Relaxed structures from a DFT study of In(NMe2)3 adsorbed on hydroxylated wurtzite ZnO(10-10), with 3.0 terminal OH, 3.0 bridging OH and 3.0 H2O per nm²

They can include metastable forms and reference structures, such as a clean host or a free molecule. Learned potentials proposed many of the starting structures, and made any amorphous part.

A slab (C6H50InN3O80Zn64), relaxed in r2SCAN+rVV10 with the first 88 atoms held:
204
Lattice="12.9027 0 0 0 10.3924 0 0 0 38" pbc="T T F"
H 1.854 4.167 5.003
H 8.318 4.17 5.008
H 1.847 9.373 5
H 8.319 9.37 5.009
H 6.069 4.037 5.57
H 12.515 4.037 5.569
H 6.075 9.238 5.571
H 12.517 9.236 5.568
O 1.286 4.003 5.761
O 5.088 4.026 5.765
O 7.744 4.007 5.762
O 11.533 4.026 5.764
O 1.282 9.206 5.76
O 5.092 9.226 5.764
O 7.747 9.205 5.763
O 11.533 9.224 5.76
H 4.942 3.122 6.176
H 11.389 3.121 6.174
H 4.946 8.321 6.171
H 11.388 8.32 6.169
H 1.544 2.453 6.562
H 7.999 2.456 6.565
H 1.546 7.647 6.561
H 8.002 7.651 6.565
O 4.84 1.925 7.349
O 11.291 1.925 7.347
Zn 1.596 5.087 7.326
Zn 8.048 5.091 7.327
O 4.841 7.121 7.347
O 11.292 7.121 7.347
Zn 1.595 10.286 7.326
Zn 8.048 10.287 7.33
Zn 4.858 0.016 7.388
Zn 11.307 0.016 7.384
O 1.598 1.899 7.387
O 8.049 1.902 7.389
Zn 4.857 5.213 7.388
Zn 11.308 5.212 7.388
O 1.599 7.095 7.386
O 8.051 7.097 7.39
Zn 3.285 2.573 8.286
Zn 6.37 2.577 8.334
Zn 9.738 2.574 8.288
Zn 12.822 2.575 8.333
O 3.223 4.545 8.29
O 9.675 4.546 8.292
Zn 3.287 7.769 8.285
Zn 6.372 7.772 8.333
Zn 9.739 7.77 8.288
Zn 12.823 7.772 8.332
O 3.223 9.742 8.289
O 9.676 9.742 8.292
O 0.008 4.541 8.365
O 6.46 4.542 8.366
O 0.007 9.737 8.365
O 6.46 9.737 8.367
O 3.217 1.942 10.145
O 9.669 1.943 10.146
O 3.217 7.139 10.144
O 9.669 7.139 10.147
O 0 1.941 10.18
O 6.451 1.942 10.181
Zn 0.002 5.164 10.217
Zn 3.221 5.161 10.169
Zn 6.453 5.164 10.218
Zn 9.673 5.161 10.171
O 0 7.138 10.18
O 6.451 7.138 10.181
Zn 0.001 10.359 10.217
Zn 3.221 10.357 10.169
Zn 6.452 10.36 10.218
Zn 9.673 10.357 10.171
Zn 1.617 2.58 11.08
Zn 4.825 2.575 11.082
Zn 8.068 2.58 11.08
Zn 11.278 2.576 11.082
O 1.624 4.546 11.136
O 4.824 4.545 11.131
O 8.075 4.546 11.136
O 11.277 4.545 11.132
Zn 1.617 7.777 11.079
Zn 4.826 7.771 11.081
Zn 8.068 7.777 11.08
Zn 11.279 7.772 11.082
O 1.623 9.742 11.136
O 4.824 9.74 11.131
O 8.075 9.743 11.136
O 11.276 9.74 11.132
O 1.602 1.96 12.947
O 4.837 1.954 12.948
O 11.295 1.96 12.949
O 1.6 7.158 12.945
O 8.058 1.966 12.954
Zn 1.604 5.19 12.986
Zn 4.834 5.199 12.972
Zn 8.073 5.198 12.992
Zn 11.284 5.184 12.992
O 4.856 7.168 12.97
O 8.06 7.165 12.975
O 11.263 7.156 12.968
Zn 1.605 10.387 12.986
Zn 4.835 10.374 12.977
Zn 8.07 10.382 12.993
Zn 11.286 10.379 12.98
Zn 0 2.573 13.91
Zn 3.216 2.58 13.868
Zn 6.444 2.599 13.878
Zn 9.681 2.628 13.855
O 0.003 4.547 13.91
O 3.225 4.552 13.894
O 6.444 4.576 13.911
Zn 3.213 7.782 13.868
Zn 12.886 7.78 13.891
O 6.448 9.741 13.903
O 9.679 9.715 13.884
O 0 9.757 13.915
O 3.218 9.753 13.904
O 9.67 4.599 13.955
Zn 9.665 7.743 13.972
Zn 6.466 7.768 13.95
Zn 3.284 0.002 15.746
O 9.713 1.924 15.666
O 3.213 1.967 15.721
O 6.407 1.966 15.745
Zn 3.291 5.175 15.734
O 3.216 7.142 15.714
O 12.891 7.165 15.742
Zn 6.336 10.391 15.74
Zn 9.805 10.355 15.712
O 0.021 1.93 15.775
Zn 6.394 5.209 15.76
Zn 9.755 5.236 15.844
Zn 12.828 5.202 15.764
Zn 12.839 10.35 15.782
O 6.483 7.183 15.872
O 9.613 7.203 15.884
Zn 8.092 2.462 16.607
O 8.059 4.469 16.605
O 8.065 9.844 16.599
Zn 4.815 2.64 16.683
Zn 11.29 2.61 16.653
O 1.621 4.511 16.672
O 11.306 4.502 16.699
Zn 1.598 7.673 16.732
Zn 4.79 7.828 16.687
O 1.626 9.689 16.691
O 4.816 9.738 16.733
Zn 1.617 2.51 16.755
O 4.844 4.56 16.75
O 11.298 9.724 16.753
Zn 8.055 7.823 16.902
Zn 11.32 7.801 16.862
H 8.099 0.025 17.407
H 1.662 5.093 17.486
H 1.67 10.231 17.519
H 7.812 4.579 17.581
H 4.628 5.709 17.833
H 11.178 0.535 17.885
H 4.725 0.557 17.899
H 11.555 5.808 17.983
O 1.942 1.438 18.326
O 11.033 1.442 18.302
O 4.584 1.458 18.317
O 8.382 1.526 18.277
O 1.858 6.591 18.307
O 4.505 6.593 18.317
O 11.499 6.686 18.414
H 3.598 1.472 18.504
H 10.044 1.484 18.457
H 3.528 6.62 18.532
H 6.198 4.548 18.765
H 6.763 9.765 18.848
H 1.093 6.674 18.89
N 7.94 7.981 18.94
H 7.825 1.867 18.984
H 9.771 3.911 18.978
O 7.14 4.518 18.978
H 9.202 9.696 19.007
H 1.368 1.598 19.08
H 5.836 8.269 19.084
H 10.049 8.145 19.197
C 6.759 8.787 19.338
C 9.14 8.694 19.442
H 10.486 6.1 19.542
C 10.117 4.136 19.986
H 11.178 3.88 20.053
In 7.774 6.134 20.072
N 9.916 5.57 20.268
H 6.763 8.966 20.42
H 9.083 8.831 20.532
H 9.554 3.526 20.695
H 5.599 4.619 21.485
C 10.449 5.93 21.593
H 11.488 5.599 21.684
H 10.421 7.013 21.714
H 4.835 6.169 21.89
N 6.978 6.131 21.967
C 5.681 5.501 22.126
H 9.849 5.469 22.378
H 6.336 8.067 22.633
H 8.083 7.766 22.696
C 7.104 7.295 22.817
H 5.548 5.168 23.165
H 7.01 7.004 23.874

A slab (C6H50InN3O80Zn64), relaxed in r2SCAN+rVV10 with the first 88 atoms held:
204
Lattice="12.9027 0 0 0 10.3924 0 0 0 38" pbc="T T F"
H 1.854 4.167 5.003
H 8.318 4.17 5.008
H 1.847 9.373 5
H 8.319 9.37 5.009
H 6.069 4.037 5.57
H 12.515 4.037 5.569
H 6.075 9.238 5.571
H 12.517 9.236 5.568
O 1.286 4.003 5.761
O 5.088 4.026 5.765
O 7.744 4.007 5.762
O 11.533 4.026 5.764
O 1.282 9.206 5.76
O 5.092 9.226 5.764
O 7.747 9.205 5.763
O 11.533 9.224 5.76
H 4.942 3.122 6.176
H 11.389 3.121 6.174
H 4.946 8.321 6.171
H 11.388 8.32 6.169
H 1.544 2.453 6.562
H 7.999 2.456 6.565
H 1.546 7.647 6.561
H 8.002 7.651 6.565
O 4.84 1.925 7.349
O 11.291 1.925 7.347
Zn 1.596 5.087 7.326
Zn 8.048 5.091 7.327
O 4.841 7.121 7.347
O 11.292 7.121 7.347
Zn 1.595 10.286 7.326
Zn 8.048 10.287 7.33
Zn 4.858 0.016 7.388
Zn 11.307 0.016 7.384
O 1.598 1.899 7.387
O 8.049 1.902 7.389
Zn 4.857 5.213 7.388
Zn 11.308 5.212 7.388
O 1.599 7.095 7.386
O 8.051 7.097 7.39
Zn 3.285 2.573 8.286
Zn 6.37 2.577 8.334
Zn 9.738 2.574 8.288
Zn 12.822 2.575 8.333
O 3.223 4.545 8.29
O 9.675 4.546 8.292
Zn 3.287 7.769 8.285
Zn 6.372 7.772 8.333
Zn 9.739 7.77 8.288
Zn 12.823 7.772 8.332
O 3.223 9.742 8.289
O 9.676 9.742 8.292
O 0.008 4.541 8.365
O 6.46 4.542 8.366
O 0.007 9.737 8.365
O 6.46 9.737 8.367
O 3.217 1.942 10.145
O 9.669 1.943 10.146
O 3.217 7.139 10.144
O 9.669 7.139 10.147
O 0 1.941 10.18
O 6.451 1.942 10.181
Zn 0.002 5.164 10.217
Zn 3.221 5.161 10.169
Zn 6.453 5.164 10.218
Zn 9.673 5.161 10.171
O 0 7.138 10.18
O 6.451 7.138 10.181
Zn 0.001 10.359 10.217
Zn 3.221 10.357 10.169
Zn 6.452 10.36 10.218
Zn 9.673 10.357 10.171
Zn 1.617 2.58 11.08
Zn 4.825 2.575 11.082
Zn 8.068 2.58 11.08
Zn 11.278 2.576 11.082
O 1.624 4.546 11.136
O 4.824 4.545 11.131
O 8.075 4.546 11.136
O 11.277 4.545 11.132
Zn 1.617 7.777 11.079
Zn 4.826 7.771 11.081
Zn 8.068 7.777 11.08
Zn 11.279 7.772 11.082
O 1.623 9.742 11.136
O 4.824 9.74 11.131
O 8.075 9.743 11.136
O 11.276 9.74 11.132
O 11.274 1.956 12.949
O 1.6 7.157 12.947
Zn 8.053 0.002 12.992
O 1.618 1.963 12.957
O 4.849 1.963 12.976
O 8.017 1.972 12.97
Zn 1.613 5.186 12.987
Zn 4.856 5.18 12.982
Zn 8.051 5.191 12.988
Zn 11.279 5.19 12.976
O 4.858 7.156 12.952
O 8.045 7.162 12.952
O 11.284 7.16 12.952
Zn 1.609 10.389 12.987
Zn 4.86 10.385 12.984
Zn 11.293 10.378 12.985
Zn 3.226 7.798 13.847
Zn 3.231 2.561 13.923
Zn 9.65 2.59 13.864
Zn 12.898 2.574 13.872
O 3.231 4.529 13.863
O 6.461 4.548 13.932
O 12.893 4.548 13.89
O 9.666 4.562 13.906
Zn 6.452 7.795 13.922
Zn 9.662 7.782 13.872
Zn 12.898 7.787 13.889
O 0.003 9.76 13.93
O 3.23 9.768 13.888
O 9.671 9.755 13.903
Zn 6.428 2.572 13.994
O 6.46 9.776 13.963
O 12.891 1.946 15.74
O 9.649 1.962 15.716
Zn 3.335 5.188 15.692
Zn 9.739 5.204 15.748
Zn 12.807 5.196 15.737
O 3.235 7.145 15.675
O 9.661 7.17 15.726
Zn 3.299 10.377 15.745
Zn 9.76 10.391 15.74
Zn 6.364 0.03 15.834
O 3.195 1.953 15.806
Zn 6.393 5.175 15.79
O 6.468 7.155 15.787
O 12.861 7.16 15.755
Zn 12.884 10.368 15.806
O 6.388 2.003 15.913
Zn 11.272 2.652 16.622
O 1.621 4.576 16.558
O 1.629 9.632 16.646
Zn 1.584 2.587 16.683
O 8.081 4.517 16.715
O 4.834 4.563 16.706
O 11.279 4.553 16.725
Zn 1.625 7.633 16.683
Zn 4.82 7.825 16.658
Zn 11.266 7.838 16.686
O 4.825 9.727 16.724
O 8.08 9.728 16.704
O 11.297 9.754 16.747
Zn 8.075 2.504 16.79
Zn 8.069 7.713 16.759
Zn 4.727 2.623 16.933
H 1.665 5.11 17.406
H 8.133 5.078 17.533
H 8.186 10.253 17.533
H 2.022 9.781 17.593
H 11.269 0.537 17.796
H 4.704 5.751 17.841
H 11.198 5.755 17.909
H 3.821 9.847 18.247
O 11.204 1.44 18.269
O 8.621 1.462 18.338
O 1.881 6.529 18.255
O 4.582 6.652 18.284
O 8.403 6.653 18.339
O 11.053 6.657 18.325
H 10.213 1.485 18.487
H 3.613 6.676 18.502
H 10.07 6.67 18.517
O 1.221 2.324 18.575
H 0.287 2.109 18.706
O 2.985 9.798 18.756
N 4.348 2.296 18.898
H 1.224 6.622 18.95
H 5.689 0.655 18.978
H 7.821 6.812 19.087
H 8.14 1.606 19.156
H 3.399 4.173 19.176
H 0.007 10.225 19.293
H 6.399 2.235 19.399
H 5.161 4.218 19.352
C 5.503 1.603 19.49
C 4.263 3.619 19.55
In 2.553 1.16 19.744
H 1.484 8.45 19.945
N 0.493 10.278 20.186
H 5.355 1.417 20.563
H 4.17 3.505 20.637
C 0.781 8.909 20.637
H 12.77 8.307 20.717
H 12.301 1.587 20.776
C 12.528 0.585 21.14
H 11.585 0.051 21.303
H 1.957 3.493 21.624
H 1.252 8.958 21.619
N 2.854 1.597 21.741
H 0.154 0.668 22.089
H 3.635 10.097 22.207
C 2.225 2.735 22.364
C 3.157 0.56 22.693
H 1.303 2.478 22.918
H 2.9 3.213 23.094
H 2.266 0.18 23.232
H 3.849 0.924 23.47
